Relaxed structures from a DFT study of RuCl adsorbed on Ru(0001) precovered with 11.8 O per nm²

They can include metastable forms and reference structures, such as a clean host or a free molecule. Learned potentials proposed many of the starting structures, and made any amorphous part.

A slab (ClO12Ru65), relaxed in rev-vdW-DF2 with the first 32 atoms held:
78
Lattice="10.8425 0 0 -5.4212 9.3898 0 0 0 22.5" pbc="T T F"
Ru 0 1.565 6
Ru 2.711 1.565 6
Ru 5.421 1.565 6
Ru 8.132 1.565 6
Ru -1.355 3.912 6
Ru 1.355 3.912 6
Ru 4.066 3.912 6
Ru 6.777 3.912 6
Ru -2.711 6.26 6
Ru 0 6.26 6
Ru 2.711 6.26 6
Ru 5.421 6.26 6
Ru -4.066 8.607 6
Ru -1.355 8.607 6
Ru 1.355 8.607 6
Ru 4.066 8.607 6
Ru 1.355 0.783 8.138
Ru 4.066 0.783 8.138
Ru 6.777 0.783 8.138
Ru 9.487 0.783 8.138
Ru 0 3.13 8.138
Ru 2.711 3.13 8.138
Ru 5.421 3.13 8.138
Ru 8.132 3.13 8.138
Ru -1.355 5.477 8.138
Ru 1.355 5.477 8.138
Ru 4.066 5.477 8.138
Ru 6.777 5.477 8.138
Ru -2.711 7.825 8.138
Ru 0 7.825 8.138
Ru 2.711 7.825 8.138
Ru 5.421 7.825 8.138
Ru 0.011 1.552 10.246
Ru 6.782 3.92 10.245
Ru -4.076 8.626 10.245
Ru 2.673 1.552 10.254
Ru 5.445 1.558 10.268
Ru 8.111 1.558 10.258
Ru -1.356 3.874 10.262
Ru 1.349 3.92 10.296
Ru 4.064 3.936 10.269
Ru -2.747 6.285 10.265
Ru 0.015 6.271 10.269
Ru 2.713 6.261 10.255
Ru 5.407 6.256 10.255
Ru -1.358 8.601 10.297
Ru 1.355 8.616 10.256
Ru 4.057 8.607 10.323
Ru -1.427 5.436 12.286
Ru 4.082 0.799 12.38
Ru 9.494 0.793 12.405
Ru 2.731 3.137 12.383
Ru 8.138 3.178 12.411
Ru 6.819 5.464 12.412
Ru 2.711 7.826 12.431
Ru 5.431 7.828 12.404
Ru 1.355 0.785 12.46
Ru 6.779 0.752 12.474
Ru 5.444 3.14 12.516
Ru 0.01 3.224 12.459
Ru 1.338 5.412 12.499
Ru 4.04 5.498 12.476
Ru -2.628 7.787 12.465
Ru -0.064 7.845 12.5
O -0.027 1.601 13.638
O 2.727 1.573 13.628
O 8.187 1.585 13.643
O 5.465 6.298 13.643
O -4.051 8.569 13.639
O 5.405 1.507 13.683
O 4.01 3.926 13.68
O 6.878 3.973 13.714
O 2.694 6.301 13.691
O 1.385 8.573 13.691
O 0.597 4.359 14.064
O -1.348 7.731 14.064
Ru -0.53 5.956 14.343
Cl -1.565 5.361 16.219

A slab (ClO12Ru65), relaxed in rev-vdW-DF2 with the first 32 atoms held:
78
Lattice="10.8425 0 0 -5.4212 9.3898 0 0 0 22.5" pbc="T T F"
Ru 0 1.565 6
Ru 2.711 1.565 6
Ru 5.421 1.565 6
Ru 8.132 1.565 6
Ru -1.355 3.912 6
Ru 1.355 3.912 6
Ru 4.066 3.912 6
Ru 6.777 3.912 6
Ru -2.711 6.26 6
Ru 0 6.26 6
Ru 2.711 6.26 6
Ru 5.421 6.26 6
Ru -4.066 8.607 6
Ru -1.355 8.607 6
Ru 1.355 8.607 6
Ru 4.066 8.607 6
Ru 1.355 0.783 8.138
Ru 4.066 0.783 8.138
Ru 6.777 0.783 8.138
Ru 9.487 0.783 8.138
Ru 0 3.13 8.138
Ru 2.711 3.13 8.138
Ru 5.421 3.13 8.138
Ru 8.132 3.13 8.138
Ru -1.355 5.477 8.138
Ru 1.355 5.477 8.138
Ru 4.066 5.477 8.138
Ru 6.777 5.477 8.138
Ru -2.711 7.825 8.138
Ru 0 7.825 8.138
Ru 2.711 7.825 8.138
Ru 5.421 7.825 8.138
Ru -1.364 3.896 10.244
Ru 0.007 1.565 10.265
Ru 2.688 1.561 10.257
Ru 5.436 1.561 10.282
Ru 8.117 1.56 10.274
Ru 1.36 3.918 10.269
Ru 4.072 3.915 10.255
Ru 6.774 3.913 10.25
Ru -2.731 6.27 10.267
Ru -0.01 6.265 10.259
Ru 2.705 6.267 10.284
Ru 5.416 6.276 10.254
Ru -4.075 8.615 10.275
Ru -1.355 8.604 10.294
Ru 1.365 8.61 10.255
Ru 4.074 8.604 10.273
Ru -0.003 3.144 12.344
Ru -1.392 5.422 12.294
Ru 4.076 0.797 12.4
Ru 2.7 3.177 12.404
Ru 8.155 3.173 12.411
Ru 1.369 5.447 12.384
Ru 4.016 5.486 12.417
Ru 6.819 5.453 12.411
Ru -0.043 7.807 12.45
Ru 2.729 7.782 12.412
Ru 1.374 0.799 12.471
Ru 6.756 0.76 12.488
Ru 9.495 0.803 12.476
Ru 5.435 3.129 12.54
Ru -2.61 7.767 12.463
Ru 5.439 7.808 12.466
O 2.731 1.605 13.634
O 5.436 6.218 13.63
O -3.974 8.557 13.647
O 5.384 1.495 13.712
O 8.151 1.624 13.655
O 0.021 1.697 13.671
O 3.959 3.989 13.69
O 6.887 3.972 13.706
O 1.364 8.488 13.654
O 4.055 8.556 13.678
O -1.252 7.704 14.09
O 1.171 5.485 14.373
Ru -0.56 5.973 14.483
Cl -1.849 5.15 16.076

A slab (ClO12Ru65), relaxed in rev-vdW-DF2 with the first 32 atoms held:
78
Lattice="10.8425 0 0 -5.4212 9.3898 0 0 0 22.5" pbc="T T F"
Ru 0 1.565 6
Ru 2.711 1.565 6
Ru 5.421 1.565 6
Ru 8.132 1.565 6
Ru -1.355 3.912 6
Ru 1.355 3.912 6
Ru 4.066 3.912 6
Ru 6.777 3.912 6
Ru -2.711 6.26 6
Ru 0 6.26 6
Ru 2.711 6.26 6
Ru 5.421 6.26 6
Ru -4.066 8.607 6
Ru -1.355 8.607 6
Ru 1.355 8.607 6
Ru 4.066 8.607 6
Ru 1.355 0.783 8.138
Ru 4.066 0.783 8.138
Ru 6.777 0.783 8.138
Ru 9.487 0.783 8.138
Ru 0 3.13 8.138
Ru 2.711 3.13 8.138
Ru 5.421 3.13 8.138
Ru 8.132 3.13 8.138
Ru -1.355 5.477 8.138
Ru 1.355 5.477 8.138
Ru 4.066 5.477 8.138
Ru 6.777 5.477 8.138
Ru -2.711 7.825 8.138
Ru 0 7.825 8.138
Ru 2.711 7.825 8.138
Ru 5.421 7.825 8.138
Ru 5.417 1.563 10.239
Ru 4.052 3.911 10.248
Ru -0.001 6.249 10.225
Ru -0.004 1.562 10.293
Ru 2.694 1.568 10.255
Ru 8.138 1.569 10.254
Ru -1.348 3.891 10.29
Ru 1.344 3.891 10.289
Ru 6.788 3.913 10.251
Ru -2.713 6.265 10.27
Ru 2.707 6.266 10.269
Ru 5.418 6.285 10.259
Ru -4.071 8.607 10.264
Ru -1.376 8.61 10.295
Ru 1.37 8.611 10.293
Ru 4.064 8.607 10.265
Ru 1.401 0.755 12.444
Ru 4.079 0.789 12.395
Ru 6.761 0.787 12.396
Ru 9.436 0.752 12.442
Ru 2.702 3.185 12.424
Ru 8.143 3.182 12.423
Ru 4.039 5.448 12.382
Ru -1.403 5.476 12.371
Ru 1.404 5.476 12.368
Ru 6.803 5.451 12.382
Ru -0.001 7.968 12.378
Ru 0.001 3.247 12.502
Ru -2.635 7.769 12.477
Ru 2.635 7.771 12.476
Ru 5.417 7.813 12.465
Ru 5.424 3.153 12.551
O -0.003 1.592 13.569
O 2.731 1.595 13.632
O 8.114 1.595 13.635
O 5.422 6.219 13.607
O 5.423 1.48 13.676
O 3.958 3.984 13.717
O 6.888 3.985 13.715
O -3.991 8.562 13.663
O 3.987 8.563 13.666
O -1.998 6.423 14.021
O 2 6.422 14.018
Ru 0.001 6.345 14.321
O 0.001 8.2 14.283
Cl 0.007 4.038 14.881

A slab (ClO12Ru65), relaxed in rev-vdW-DF2 with the first 32 atoms held:
78
Lattice="10.8425 0 0 -5.4212 9.3898 0 0 0 22.5" pbc="T T F"
Ru 0 1.565 6
Ru 2.711 1.565 6
Ru 5.421 1.565 6
Ru 8.132 1.565 6
Ru -1.355 3.912 6
Ru 1.355 3.912 6
Ru 4.066 3.912 6
Ru 6.777 3.912 6
Ru -2.711 6.26 6
Ru 0 6.26 6
Ru 2.711 6.26 6
Ru 5.421 6.26 6
Ru -4.066 8.607 6
Ru -1.355 8.607 6
Ru 1.355 8.607 6
Ru 4.066 8.607 6
Ru 1.355 0.783 8.138
Ru 4.066 0.783 8.138
Ru 6.777 0.783 8.138
Ru 9.487 0.783 8.138
Ru 0 3.13 8.138
Ru 2.711 3.13 8.138
Ru 5.421 3.13 8.138
Ru 8.132 3.13 8.138
Ru -1.355 5.477 8.138
Ru 1.355 5.477 8.138
Ru 4.066 5.477 8.138
Ru 6.777 5.477 8.138
Ru -2.711 7.825 8.138
Ru 0 7.825 8.138
Ru 2.711 7.825 8.138
Ru 5.421 7.825 8.138
Ru 4.065 3.927 10.25
Ru 0.005 1.552 10.26
Ru 2.679 1.555 10.257
Ru 5.44 1.56 10.272
Ru 8.123 1.559 10.277
Ru -1.357 3.873 10.263
Ru 1.347 3.914 10.271
Ru 6.78 3.921 10.251
Ru -2.746 6.282 10.263
Ru 0.005 6.274 10.252
Ru 2.703 6.267 10.301
Ru 5.414 6.269 10.251
Ru -4.075 8.616 10.268
Ru -1.356 8.598 10.3
Ru 1.357 8.607 10.261
Ru 4.065 8.608 10.275
Ru -1.428 5.428 12.287
Ru 4.09 0.798 12.388
Ru 2.731 3.17 12.372
Ru 8.143 3.174 12.417
Ru 1.363 5.431 12.408
Ru 4.012 5.483 12.43
Ru 6.809 5.462 12.416
Ru 2.704 7.781 12.425
Ru 1.375 0.793 12.472
Ru 6.76 0.765 12.492
Ru 9.5 0.821 12.471
Ru 5.434 3.133 12.541
Ru 0.015 3.216 12.464
Ru -2.615 7.775 12.466
Ru -0.036 7.829 12.479
Ru 5.434 7.804 12.456
O 2.742 1.598 13.619
O 5.422 6.228 13.639
O -3.994 8.56 13.646
O 5.388 1.501 13.714
O 0.019 1.648 13.668
O 8.156 1.629 13.663
O 3.962 3.98 13.694
O 6.88 3.976 13.711
O 1.374 8.511 13.69
O 4.051 8.569 13.658
O 0.734 4.389 14.021
O -1.309 7.731 14.051
Ru -0.428 5.963 14.294
Cl -1.329 5.382 16.246
